Relaxed structures: Cd0.4375Mg0.5625S/MgS on Cd0.4375Mg0.5625S(110)

Each layer is strained to the substrate's lattice, and an alloy is one quasirandom cell.

Bulk Cd0.4375Mg0.5625S, strained in its (110) plane (7 Cd, 9 Mg and 16 S atoms), relaxed in r2SCAN+rVV10:
32
Lattice="8.119 0 0 0 11.482 0 0 0 8.1113" pbc="T T T"
S 2.084 4.298 0.947
Cd 4.072 0.053 0.992
Cd 8.097 0.053 0.996
S 6.016 4.219 1.01
Mg 4.076 5.723 0.989
Cd 8.083 5.701 0.994
S 2.025 10.049 1.013
S 6.085 9.994 0.959
S 4.061 7.056 3.047
S 4.119 1.441 3.11
S 8.067 1.459 3.104
Cd 2.041 2.903 3.068
Mg 6.086 2.882 3.065
S 8.108 7.1 3.107
Cd 2.037 8.584 3.071
Cd 6.071 8.611 3.081
Mg 4.063 0.012 5.086
Mg 8.112 0.017 5.082
S 6.096 4.299 5.071
S 2.047 4.375 5.143
Mg 4.097 5.719 5.095
Mg 8.113 5.69 5.094
S 2.03 10.148 5.07
S 6.085 10.108 5.136
S -0.001 1.512 7.027
S 4.056 1.503 7.022
S 8.053 7.169 7.032
Mg 2.032 2.876 7.071
Mg 6.085 2.876 7.07
S 4.135 7.132 7.093
Cd 2.042 8.575 7.068
Mg 6.087 8.61 7.069

Bulk MgS, strained in its (110) plane (MgS), relaxed in r2SCAN+rVV10:
{"group": "Imm2", "cell": {"a": 3.939, "b": 4.059, "c": 5.741}, "sites": [["Mg", "2a", 0, 0, 0.2524], ["S", "2b", 0, 0.5, 0.4976]]}

A superlattice of the two layers (14 Cd, 50 Mg and 64 S atoms), relaxed in r2SCAN:
128
Lattice="8.119 0 0 0 11.482 0 0 0 31.9777" pbc="T T T"
Cd 4.066 0.029 1.001
Cd 8.112 0.028 1.007
S 6.021 4.238 1.031
S 2.091 4.286 0.963
Mg 4.07 5.724 1.014
Cd 8.1 5.714 0.995
S 2.03 9.995 0.963
S 6.089 9.974 0.977
S 4.128 1.429 3.118
S 8.057 1.444 3.116
Cd 2.04 2.883 3.088
Mg 6.085 2.887 3.076
S 4.062 7.042 3.075
S 8.117 7.091 3.128
Cd 2.043 8.585 3.072
Cd 6.075 8.597 3.107
Mg 4.075 0.013 5.102
Mg 8.103 0.016 5.102
S 6.089 4.29 5.087
Mg 4.081 5.696 5.111
Mg 8.102 5.683 5.109
S 2.033 10.155 5.074
S 2.034 4.359 5.164
S 6.086 10.097 5.165
S 4.059 1.496 7.043
S 8.116 1.509 7.047
S 8.051 7.159 7.049
Mg 2.034 2.866 7.097
Mg 6.081 2.874 7.088
S 4.132 7.109 7.109
Cd 2.045 8.569 7.072
Mg 6.079 8.59 7.092
Cd 4.08 0.045 9.131
Cd 8.099 0.044 9.129
S 6.018 4.213 9.137
S 2.089 4.281 9.084
Mg 4.076 5.706 9.122
Cd 8.092 5.693 9.129
S 2.031 10.039 9.139
S 6.089 9.977 9.09
S 8.056 1.453 11.243
Cd 2.04 2.888 11.212
Mg 6.084 2.89 11.195
S 4.062 7.037 11.175
Cd 2.044 8.58 11.208
Cd 6.075 8.596 11.217
S 4.129 1.435 11.255
S 8.116 7.085 11.253
Mg 4.076 0.02 13.24
Mg 8.104 0.023 13.225
S 6.09 4.285 13.208
Mg 4.081 5.697 13.217
Mg 8.103 5.689 13.246
S 2.032 10.159 13.202
S 2.034 4.352 13.297
S 6.089 10.099 13.273
S 0 1.458 15.215
S 4.061 1.46 15.223
Mg 2.03 2.851 15.229
Mg 6.09 2.855 15.203
S 4.128 7.143 15.192
S 8.053 7.142 15.212
Cd 2.03 8.592 15.212
Mg 6.092 8.611 15.215
Mg 4.072 0.006 17.198
Mg 8.108 0.007 17.195
S 2.03 4.326 17.194
S 6.089 4.309 17.184
Mg 4.066 5.717 17.187
Mg 8.113 5.714 17.199
S 6.09 10.073 17.186
S 2.031 10.121 17.258
S 4.06 7.196 19.149
S 4.062 1.465 19.167
S 8.117 1.465 19.165
Mg 2.03 2.865 19.162
Mg 6.089 2.866 19.163
S 0 7.198 19.153
Mg 2.03 8.601 19.175
Mg 6.089 8.604 19.152
S 2.03 4.333 21.128
S 6.089 4.334 21.129
Mg 0 5.736 21.125
Mg 4.059 5.737 21.125
S 2.03 10.069 21.14
S 6.089 10.068 21.123
Mg 0 11.474 21.128
Mg 4.06 11.473 21.128
S 4.06 1.461 23.092
S 8.118 1.46 23.094
Mg 2.03 2.864 23.094
Mg 6.089 2.866 23.096
S -0.001 7.201 23.092
S 4.06 7.199 23.098
Mg 2.03 8.603 23.104
Mg 6.089 8.604 23.093
S 2.029 4.33 25.061
S 6.089 4.329 25.067
Mg 4.059 5.735 25.069
Mg 8.118 5.733 25.057
S 2.03 10.073 25.068
S 6.088 10.071 25.061
Mg 4.06 11.476 25.058
Mg 8.118 11.476 25.061
S 4.059 1.46 27.023
S 8.118 1.456 27.031
Mg 2.029 2.862 27.027
Mg 6.089 2.863 27.037
S 4.059 7.203 27.039
S 8.118 7.205 27.018
Mg 2.029 8.606 27.033
Mg 6.088 8.607 27.031
S 2.029 4.342 28.984
S 6.088 4.341 29
Mg -0.001 5.734 28.978
Mg 4.058 5.738 29.009
S 2.031 10.066 29.006
S 6.086 10.068 29.005
Mg 4.058 11.468 28.983
Mg 8.118 11.469 28.998
S 4.059 1.499 30.903
S 8.116 1.513 30.917
S 8.116 7.221 30.918
Mg 2.034 2.881 30.95
Mg 6.081 2.886 30.971
S 4.062 7.168 31.003
Mg 2.042 8.581 30.961
Mg 6.076 8.583 30.959
